Relaxed surfaces of Y5CS4 (I4/m)

Miller indices refer to the conventional cell with roughly a = 8.6 Å, c = 5.4 Å. A slab's termination, or an adsorbate's site, needn't be the most stable one. Unless it was free, the lattice is the bulk crystal's, which may come from another functional.

A (001) slab (4 C, 16 S and 20 Y atoms), relaxed in r2SCAN+rVV10:
40
Lattice="8.5991 0 0 0 8.5991 0 0 0 23.4755" pbc="T T F"
S 6.002 0.834 7.503
S 0.834 2.597 7.503
S 7.765 6.002 7.503
S 2.597 7.765 7.503
Y 3.515 1.966 7.784
Y 6.633 3.515 7.784
Y 1.966 5.084 7.784
Y 5.084 6.633 7.784
Y 0 0 7.948
C 4.3 4.3 7.87
C 0 0 10.316
Y 6.21 0.823 10.384
S 3.495 1.691 10.385
Y 0.823 2.389 10.384
S 6.908 3.495 10.385
S 1.691 5.104 10.385
Y 7.777 6.21 10.384
S 5.104 6.908 10.385
Y 2.389 7.777 10.384
Y 4.3 4.3 10.485
Y 0 0 12.99
S 5.991 0.804 13.09
Y 3.477 1.91 13.091
S 0.804 2.608 13.09
Y 6.689 3.477 13.091
Y 1.91 5.122 13.091
S 7.795 5.991 13.09
Y 5.122 6.689 13.091
S 2.608 7.795 13.09
C 4.3 4.3 13.159
Y 4.3 4.3 15.527
C 0 0 15.605
Y 6.266 0.785 15.691
Y 0.785 2.334 15.691
Y 7.814 6.266 15.691
Y 2.334 7.814 15.691
S 3.465 1.702 15.973
S 6.897 3.465 15.973
S 1.702 5.134 15.973
S 5.134 6.897 15.973

A (001) slab with S8Y10 beyond the crystal's formula (6 C, 32 S and 40 Y atoms), relaxed in r2SCAN+rVV10:
78
Lattice="8.5991 0 0 0 17.1982 0 0 0 23.4755" pbc="T T F"
S 6.019 0.872 7.49
S 0.831 2.603 7.497
S 7.758 5.995 7.504
S 2.577 7.725 7.496
S 5.985 9.416 7.503
S 0.864 11.19 7.499
S 7.736 14.606 7.491
S 2.612 16.376 7.5
Y 3.503 1.949 7.788
Y 6.624 3.523 7.781
Y 1.969 5.069 7.788
Y 5.087 6.646 7.786
Y 3.421 10.309 7.769
Y 6.879 12.014 7.763
Y 1.715 13.784 7.758
Y 5.178 15.481 7.763
C 4.301 4.302 7.885
Y 8.579 8.609 7.953
Y 0.018 17.186 7.95
C 0.005 0.008 10.345
C 8.592 8.589 10.343
Y 6.215 0.789 10.365
S 3.504 1.687 10.391
Y 0.831 2.382 10.382
S 6.906 3.481 10.387
S 1.688 5.108 10.391
Y 7.778 6.212 10.393
S 5.102 6.908 10.391
Y 2.39 7.791 10.379
Y 6.198 9.433 10.386
S 3.486 10.306 10.383
Y 0.797 10.995 10.367
S 6.898 12.104 10.382
S 1.707 13.701 10.377
Y 7.791 14.805 10.36
S 5.105 15.488 10.382
Y 2.392 16.377 10.373
Y 4.291 4.297 10.501
Y 4.307 12.896 10.639
Y 8.591 8.601 12.837
Y 0.008 0.003 12.974
S 5.993 0.818 13.089
Y 3.469 1.918 13.094
S 0.795 2.613 13.085
Y 6.684 3.51 13.11
C 4.294 4.291 13.13
Y 1.907 5.12 13.102
S 7.793 6.01 13.094
Y 5.108 6.693 13.115
S 2.592 7.797 13.099
S 6.001 9.394 13.094
Y 3.502 10.503 13.109
S 0.814 11.192 13.092
Y 6.701 12.064 13.09
C 4.306 12.909 13.132
Y 1.909 13.706 13.096
S 7.797 14.589 13.085
Y 5.12 15.286 13.083
S 2.611 16.39 13.084
Y 4.282 4.312 15.525
Y 4.32 12.889 15.523
C 8.597 17.196 15.59
Y 6.275 0.777 15.694
Y 0.796 2.35 15.687
Y 7.72 6.017 15.713
Y 2.585 7.714 15.718
Y 6.02 9.484 15.712
Y 0.878 11.189 15.707
Y 7.812 14.852 15.69
Y 2.33 16.429 15.688
S 3.468 1.697 15.978
S 6.88 3.427 15.985
S 1.688 5.121 15.975
S 5.162 6.892 15.984
S 3.436 10.308 15.977
S 6.914 12.081 15.972
S 1.722 13.773 15.98
S 5.141 15.503 15.971

A (001) slab with S8Y10 beyond the crystal's formula (2 C, 16 S and 20 Y atoms), relaxed in r2SCAN+rVV10:
38
Lattice="8.5991 0 0 0 8.5991 0 0 0 23.4755" pbc="T T F"
S 6.001 0.864 7.488
S 0.864 2.598 7.488
S 7.735 6.001 7.488
S 2.598 7.735 7.488
Y 3.417 1.714 7.762
Y 6.885 3.417 7.762
Y 1.714 5.182 7.762
Y 5.182 6.885 7.762
Y 0 0 7.937
C 0 0 10.356
Y 6.203 0.808 10.362
S 3.493 1.706 10.386
Y 0.808 2.396 10.362
S 6.893 3.493 10.386
S 1.706 5.106 10.386
Y 7.791 6.203 10.362
S 5.106 6.893 10.386
Y 2.396 7.791 10.362
Y 4.3 4.3 10.661
Y 0 0 12.814
S 6.005 0.806 13.09
Y 3.492 1.904 13.113
S 0.806 2.594 13.09
Y 6.695 3.492 13.113
C 4.3 4.3 13.119
Y 1.904 5.108 13.113
S 7.793 6.005 13.09
Y 5.108 6.695 13.113
S 2.594 7.793 13.09
Y 4.3 4.3 15.539
Y 6.013 0.883 15.713
Y 0.883 2.586 15.713
Y 7.716 6.013 15.713
Y 2.586 7.716 15.713
S 3.435 1.701 15.988
S 6.898 3.435 15.988
S 1.701 5.164 15.988
S 5.164 6.898 15.988

A (001) slab with S8Y8 beyond the crystal's formula (6 C, 32 S and 38 Y atoms), relaxed in r2SCAN+rVV10:
76
Lattice="8.5991 0 0 0 17.1982 0 0 0 23.4755" pbc="T T F"
S 6.008 0.825 7.502
S 0.874 2.603 7.503
S 7.862 5.953 7.55
S 2.548 7.801 7.546
S 6.03 9.558 7.536
S 0.837 11.205 7.518
S 7.769 14.616 7.493
S 2.583 16.32 7.497
Y 1.86 5.214 7.729
Y 3.438 1.693 7.795
Y 6.883 3.435 7.759
Y 3.531 10.553 7.767
Y 6.628 12.166 7.783
Y 1.954 13.686 7.806
Y 5.09 15.266 7.806
Y 8.569 8.602 7.913
C 4.3 12.901 7.888
Y 0 0.003 7.956
Y 7.768 6.21 10.346
S 5.109 6.879 10.335
Y 2.412 7.795 10.341
C 8.58 8.595 10.295
Y 6.178 9.385 10.343
Y 6.209 0.83 10.375
S 3.495 1.693 10.407
Y 0.814 2.395 10.359
S 6.895 3.503 10.376
S 1.713 5.112 10.353
S 3.49 10.304 10.383
Y 0.813 10.985 10.378
S 6.905 12.094 10.406
S 1.694 13.707 10.421
Y 7.792 14.817 10.372
S 5.113 15.502 10.421
Y 2.394 16.385 10.368
C 8.59 17.188 10.366
Y 4.3 12.9 10.475
Y 4.307 4.31 10.629
Y 8.592 17.188 12.846
Y 8.598 8.598 13.001
S 6.004 0.797 13.1
Y 3.486 1.904 13.117
S 0.804 2.607 13.068
Y 6.69 3.47 13.1
C 4.308 4.309 13.109
Y 1.905 5.112 13.107
S 7.785 5.996 13.054
Y 5.107 6.681 13.104
S 2.605 7.791 13.055
S 5.993 9.403 13.07
Y 3.487 10.512 13.097
S 0.81 11.194 13.093
Y 6.721 12.113 13.133
Y 1.887 13.703 13.134
S 7.79 14.618 13.141
Y 5.13 15.287 13.129
S 2.587 16.386 13.123
C 4.318 12.903 13.18
Y 4.299 4.297 15.52
C 0 8.597 15.587
Y 4.33 12.895 15.563
Y 6.015 0.864 15.716
Y 0.862 2.606 15.681
Y 7.808 6.232 15.669
Y 2.345 7.812 15.669
Y 6.271 9.332 15.692
Y 0.769 10.945 15.708
Y 2.439 16.284 15.746
S 6.869 11.94 15.94
S 1.752 13.696 15.93
S 5.037 15.545 15.926
S 3.426 1.696 15.972
S 6.891 3.475 15.973
S 1.717 5.178 15.978
S 5.129 6.882 15.982
S 3.462 10.292 15.957

A (001) slab with CS4Y3 beyond the crystal's formula (8 C, 32 S and 38 Y atoms), relaxed in r2SCAN+rVV10:
78
Lattice="8.5991 0 0 0 17.1982 0 0 0 23.4755" pbc="T T F"
S 6.03 0.871 7.52
S 0.843 2.616 7.515
S 6.043 9.577 7.536
S 0.841 11.212 7.517
S 7.768 14.635 7.5
S 2.591 16.328 7.507
S 7.97 5.96 7.55
S 2.581 7.849 7.565
Y 6.458 3.68 7.704
Y 2.196 5.122 7.695
Y 3.47 1.826 7.812
Y 3.542 10.566 7.763
Y 6.638 12.183 7.788
Y 1.951 13.693 7.819
Y 5.085 15.264 7.826
Y 0.009 0.004 7.939
Y 8.585 8.586 7.883
C 4.303 12.92 7.889
C 4.201 3.964 7.997
C 8.59 0.022 10.335
S 6.902 3.493 10.334
S 1.706 5.123 10.334
Y 7.773 6.215 10.31
S 5.123 6.9 10.344
Y 2.429 7.802 10.337
C 8.591 8.6 10.272
Y 6.185 9.389 10.336
Y 6.223 0.806 10.385
S 3.485 1.648 10.437
Y 0.812 2.381 10.35
Y 4.297 4.301 10.444
S 3.49 10.317 10.382
Y 0.805 10.991 10.371
S 6.901 12.095 10.412
S 1.683 13.695 10.431
Y 7.793 14.828 10.376
S 5.108 15.51 10.45
Y 2.366 16.357 10.379
Y 4.299 12.917 10.473
Y 0.002 -0.001 13.031
S 0.814 2.651 13.039
S 7.79 5.988 13.026
S 2.617 7.803 13.045
Y 0 8.581 13.003
S 5.997 0.807 13.142
Y 3.488 1.918 13.125
Y 6.676 3.494 13.091
C 4.308 4.277 13.141
Y 1.933 5.141 13.097
Y 5.106 6.669 13.1
S 5.997 9.402 13.064
Y 3.494 10.506 13.105
S 0.81 11.181 13.093
Y 6.714 12.108 13.139
Y 1.87 13.696 13.138
S 7.776 14.598 13.132
S 2.594 16.375 13.141
C 4.307 12.898 13.203
Y 5.125 15.283 13.166
C 0.098 0.335 15.478
Y 4.291 4.295 15.537
Y 7.814 6.234 15.65
C 8.596 8.577 15.587
Y 4.314 12.911 15.592
Y 0.83 2.474 15.664
Y 2.349 7.805 15.657
Y 6.26 9.315 15.687
Y 0.757 10.931 15.712
Y 6.441 0.619 15.772
Y 2.104 16.376 15.781
S 6.856 11.92 15.939
S 1.719 13.649 15.911
S 4.928 15.538 15.925
S 3.457 1.683 15.961
S 6.869 3.429 15.956
S 1.708 5.17 15.969
S 5.131 6.863 15.976
S 3.459 10.285 15.959

A (001) slab with S24Y30 beyond the crystal's formula (4 C, 40 S and 50 Y atoms), relaxed in r2SCAN+rVV10:
94
Lattice="8.5991 0 0 0 17.1982 0 0 0 26.2006" pbc="T T F"
S 5.997 0.866 7.418
S 0.868 2.599 7.429
S 7.731 14.599 7.429
S 2.602 16.332 7.418
S 7.732 5.997 7.457
S 2.602 7.736 7.461
S 5.997 9.462 7.461
S 0.868 11.201 7.457
Y 1.703 5.164 7.74
Y 5.185 6.886 7.742
Y 3.414 10.312 7.742
Y 6.896 12.034 7.74
Y 3.418 1.695 7.761
Y 6.905 3.392 7.769
Y 1.694 13.806 7.769
Y 5.181 15.503 7.761
Y 0 0 7.861
Y 0 8.599 7.913
Y 6.024 0.881 10.279
Y 0.871 2.556 10.284
Y 7.788 6.183 10.306
Y 2.389 7.787 10.311
Y 6.211 9.411 10.311
Y 0.811 11.015 10.306
Y 7.728 14.642 10.284
Y 2.575 16.318 10.279
S 3.447 1.693 10.415
S 6.916 3.501 10.42
S 1.713 5.144 10.386
S 5.103 6.905 10.387
C 0 8.599 10.357
S 3.496 10.293 10.387
S 6.886 12.054 10.386
S 1.683 13.697 10.42
S 5.152 15.505 10.415
Y 4.303 4.268 10.555
Y 4.296 12.93 10.555
Y 0 8.599 12.791
S 6.024 0.817 13.089
Y 3.505 1.911 13.1
S 0.816 2.574 13.094
Y 6.691 3.505 13.115
C 4.3 4.3 13.1
Y 1.909 5.094 13.085
S 7.783 6.025 13.107
Y 5.094 6.689 13.1
S 2.575 7.782 13.111
S 6.024 9.416 13.111
Y 3.505 10.51 13.1
S 0.816 11.174 13.107
Y 6.691 12.104 13.085
C 4.3 12.899 13.1
Y 1.909 13.693 13.115
S 7.783 14.624 13.094
Y 5.094 15.288 13.1
S 2.575 16.381 13.089
Y 0 0 13.41
Y 4.296 4.331 15.646
Y 4.303 12.868 15.646
C 0 0 15.843
S 3.496 1.694 15.814
S 6.886 3.455 15.814
S 1.683 5.098 15.781
S 5.152 6.906 15.785
S 3.447 10.292 15.785
S 6.916 12.1 15.781
S 1.713 13.743 15.814
S 5.103 15.504 15.814
Y 6.211 0.812 15.89
Y 0.811 2.416 15.895
Y 7.728 6.043 15.917
Y 2.575 7.718 15.922
Y 6.024 9.48 15.922
Y 0.871 11.155 15.917
Y 7.788 14.782 15.895
Y 2.389 16.386 15.89
Y 0 0 18.288
Y 0 8.599 18.34
Y 1.694 5.207 18.432
Y 5.181 6.904 18.44
Y 3.418 10.294 18.44
Y 6.905 11.991 18.432
Y 3.414 1.713 18.458
Y 6.896 3.435 18.461
Y 1.703 13.764 18.461
Y 5.185 15.485 18.458
S 5.997 0.863 18.74
S 0.868 2.602 18.743
S 7.732 14.596 18.743
S 2.602 16.335 18.74
S 7.731 6 18.771
S 2.602 7.733 18.783
S 5.997 9.465 18.783
S 0.868 11.198 18.771
